Relaxed structures from a DFT study of these cases:
- W in place of one Sc atom in the top plane of the Sc-terminated ScSi(010) surface; axes c < a < b
- W in place of one Sc atom 2.6 Å below the Sc-terminated ScSi(010) surface; axes c < a < b
- W in place of one Sc atom 4.8 Å below the Sc-terminated ScSi(010) surface; axes c < a < b

They can include metastable forms, forms that only their symmetry keeps from distorting, and reference structures, such as a clean host or a free molecule. Many lattices were held, and may come from another functional. Learned potentials proposed many of the starting structures, and made any amorphous part.

A slab (23 Sc, 24 Si and 1 W atoms), relaxed in rev-vdW-DF2 with the first 16 atoms held:
48
Lattice="7.9506 0 0 -3.9753 7.3165 0 0 0 26.1" pbc="T T F"
Sc 1.988 2.744 5.5
Sc 5.963 2.744 5.5
Sc -1.988 6.402 5.5
Sc 1.988 6.402 5.5
Si 0 0.915 6.062
Si 3.975 0.915 6.062
Si 0 4.573 6.062
Si 3.975 4.573 6.062
Si 0 2.744 7.682
Si 3.975 2.744 7.682
Si 0 6.402 7.682
Si 3.975 6.402 7.682
Sc 1.988 0.915 8.244
Sc 5.963 0.915 8.244
Sc -1.988 4.573 8.244
Sc 1.988 4.573 8.244
Sc -0.003 2.744 10.43
Sc 3.974 2.744 10.43
Sc -0.002 6.401 10.43
Sc 3.972 6.401 10.43
Si 1.985 0.914 10.992
Si 5.961 0.915 10.995
Si -1.99 4.573 11
Si 1.985 4.572 11
Si 1.985 2.743 12.602
Si 5.96 2.749 12.616
Si -1.99 6.402 12.603
Si 1.985 6.396 12.616
Sc -0.006 0.914 13.159
Sc 3.975 0.914 13.159
Sc -0.003 4.573 13.183
Sc 3.972 4.573 13.183
Sc 1.983 2.739 15.376
Sc 5.959 2.751 15.39
Sc -1.992 6.407 15.377
Sc 1.983 6.395 15.39
Si -0.017 0.915 15.881
Si 3.983 0.915 15.881
Si -0.004 4.573 15.988
Si 3.971 4.573 15.989
W 1.983 0.914 17.588
Si 0.05 2.706 17.668
Si 3.917 2.706 17.668
Si -0.058 6.439 17.668
Si 4.025 6.44 17.67
Sc 5.958 0.915 17.983
Sc -1.992 4.551 18.051
Sc 1.983 4.595 18.051

A slab (23 Sc, 24 Si and 1 W atoms), relaxed in rev-vdW-DF2 with the first 16 atoms held:
48
Lattice="7.9506 0 0 -3.9753 7.3165 0 0 0 26.1" pbc="T T F"
Sc 1.988 2.744 5.5
Sc 5.963 2.744 5.5
Sc -1.988 6.402 5.5
Sc 1.988 6.402 5.5
Si 0 0.915 6.062
Si 3.975 0.915 6.062
Si 0 4.573 6.062
Si 3.975 4.573 6.062
Si 0 2.744 7.682
Si 3.975 2.744 7.682
Si 0 6.402 7.682
Si 3.975 6.402 7.682
Sc 1.988 0.915 8.244
Sc 5.963 0.915 8.244
Sc -1.988 4.573 8.244
Sc 1.988 4.573 8.244
Sc -0.004 2.743 10.438
Sc 3.976 2.743 10.437
Sc -0.002 6.401 10.417
Sc 3.973 6.401 10.417
Si 1.985 0.931 11.023
Si 5.961 0.919 10.971
Si -1.99 4.566 10.971
Si 1.985 4.554 11.023
Si 5.96 2.743 12.588
Si -1.99 6.387 12.567
Si 1.985 6.414 12.567
Si 1.985 2.743 12.752
Sc 0.017 0.912 13.147
Sc 3.954 0.912 13.146
Sc 0.016 4.573 13.146
Sc 3.954 4.573 13.146
Sc 5.96 2.743 15.332
Sc -1.991 6.329 15.298
Sc 1.984 6.473 15.298
W 1.984 2.743 15.458
Si 0.051 0.946 15.833
Si 3.917 0.947 15.833
Si 0.051 4.539 15.833
Si 3.918 4.539 15.833
Si 0.03 2.743 17.525
Si 3.938 2.743 17.525
Si -0.003 6.401 17.489
Si 3.972 6.401 17.489
Sc 1.984 0.899 17.913
Sc 5.96 0.932 17.898
Sc -1.991 4.554 17.898
Sc 1.984 4.587 17.913

A slab (23 Sc, 24 Si and 1 W atoms), relaxed in rev-vdW-DF2 with the first 16 atoms held:
48
Lattice="7.9506 0 0 -3.9753 7.3165 0 0 0 26.1" pbc="T T F"
Sc 1.988 2.744 5.5
Sc 5.963 2.744 5.5
Sc -1.988 6.402 5.5
Sc 1.988 6.402 5.5
Si 0 0.915 6.062
Si 3.975 0.915 6.062
Si 0 4.573 6.062
Si 3.975 4.573 6.062
Si 0 2.744 7.682
Si 3.975 2.744 7.682
Si 0 6.402 7.682
Si 3.975 6.402 7.682
Sc 1.988 0.915 8.244
Sc 5.963 0.915 8.244
Sc -1.988 4.573 8.244
Sc 1.988 4.573 8.244
Sc -0.002 2.737 10.425
Sc 3.974 2.761 10.437
Sc -0.002 6.41 10.425
Sc 3.974 6.387 10.437
Si 1.986 0.915 10.995
Si 5.961 0.915 10.994
Si -1.956 4.574 10.989
Si 1.953 4.574 10.99
Si 1.918 2.776 12.608
Si 6.029 2.776 12.607
Si -1.922 6.372 12.608
Si 1.919 6.372 12.608
W -0.002 4.574 13.061
Sc 3.973 4.574 13.138
Sc -0.002 0.837 13.166
Sc 3.974 0.995 13.166
Sc 1.963 2.745 15.307
Sc 5.982 2.745 15.307
Sc -1.968 6.404 15.307
Sc 1.963 6.404 15.307
Si -0.003 4.575 15.673
Si -0.003 0.896 15.891
Si 3.972 0.936 15.89
Si 3.972 4.574 15.867
Si -0.003 2.767 17.475
Si -0.002 6.384 17.475
Si 3.972 2.751 17.554
Si 3.973 6.399 17.554
Sc -1.964 4.575 17.883
Sc 1.958 4.575 17.883
Sc 1.985 0.917 17.952
Sc 5.96 0.917 17.952
